Relaxed structures: Zr2Nb2Pd

One point defect at a time was put into Zr2Nb2Pd: Zr vacancy; Pd vacancy; Zr-on-Pd antisite. The perfect cell has 25 atoms. Its lattice was held, and the atoms relaxed.

A neutral Zr vacancy in Zr2Nb2Pd (I4/mmm), 25-atom cell, relaxed in r2SCAN (VASP):
{"group": "I4", "cell": {"a": 7.53, "c": 16.792}, "sites": [["Nb", "2a", 0, 0, 0.0057], ["Nb", "2a", 0, 0, 0.5964], ["Nb", "8c", 0.0988, 0.305, 0.0932], ["Nb", "8c", 0.102, 0.298, 0.5062], ["Pd", "2a", 0, 0, 0.7964], ["Pd", "8c", 0.1036, 0.3103, 0.3019], ["Zr", "2a", 0, 0, 0.3899], ["Zr", "8c", 0.1003, 0.3003, 0.9008], ["Zr", "8c", 0.1048, 0.3017, 0.7006]]}

A neutral Zr vacancy in Zr2Nb2Pd (I4/mmm), 25-atom cell, relaxed in PBEsol (VASP):
{"group": "I4", "cell": {"a": 7.453, "c": 16.622}, "sites": [["Nb", "2a", 0, 0, 0.0052], ["Nb", "2a", 0, 0, 0.5961], ["Nb", "8c", 0.0985, 0.3028, 0.0941], ["Nb", "8c", 0.102, 0.2984, 0.5061], ["Pd", "2a", 0, 0, 0.7965], ["Pd", "8c", 0.1024, 0.3064, 0.3012], ["Zr", "2a", 0, 0, 0.391], ["Zr", "8c", 0.0998, 0.3006, 0.9005], ["Zr", "8c", 0.1045, 0.302, 0.7009]]}

A neutral Pd vacancy in Zr2Nb2Pd (I4/mmm), 25-atom cell, relaxed in r2SCAN (VASP):
{"group": "I4/m", "cell": {"a": 7.53, "c": 16.792}, "sites": [["Nb", "4e", 0, 0, 0.2083], ["Nb", "16i", 0.0998, 0.3026, 0.2956], ["Pd", "8h", 0.0975, 0.2952, 0.5], ["Zr", "4e", 0, 0, 0.3995], ["Zr", "16i", 0.0967, 0.2955, 0.0991]]}

A neutral Pd vacancy in Zr2Nb2Pd (I4/mmm), 25-atom cell, relaxed in PBEsol (VASP):
{"group": "I4/m", "cell": {"a": 7.453, "c": 16.622}, "sites": [["Nb", "4e", 0, 0, 0.2084], ["Nb", "16i", 0.0997, 0.3026, 0.2958], ["Pd", "8h", 0.0965, 0.2948, 0.5], ["Zr", "4e", 0, 0, 0.3996], ["Zr", "16i", 0.0965, 0.2947, 0.0986]]}

A neutral Zr-on-Pd antisite in Zr2Nb2Pd (I4/mmm), 25-atom cell, relaxed in r2SCAN (VASP):
{"group": "I4/m", "cell": {"a": 7.53, "c": 16.792}, "sites": [["Nb", "4e", 0, 0, 0.1984], ["Nb", "16i", 0.0991, 0.301, 0.2933], ["Pd", "8h", 0.1056, 0.2987, 0.5], ["Zr", "2a", 0, 0, 0], ["Zr", "4e", 0, 0, 0.3975], ["Zr", "16i", 0.1054, 0.3069, 0.1004]]}

A neutral Zr-on-Pd antisite in Zr2Nb2Pd (I4/mmm), 25-atom cell, relaxed in PBEsol (VASP):
{"group": "I4/m", "cell": {"a": 7.453, "c": 16.622}, "sites": [["Nb", "4e", 0, 0, 0.2013], ["Nb", "16i", 0.0988, 0.3007, 0.2941], ["Pd", "8h", 0.105, 0.2989, 0.5], ["Zr", "2a", 0, 0, 0], ["Zr", "4e", 0, 0, 0.3984], ["Zr", "16i", 0.1044, 0.3058, 0.1004]]}
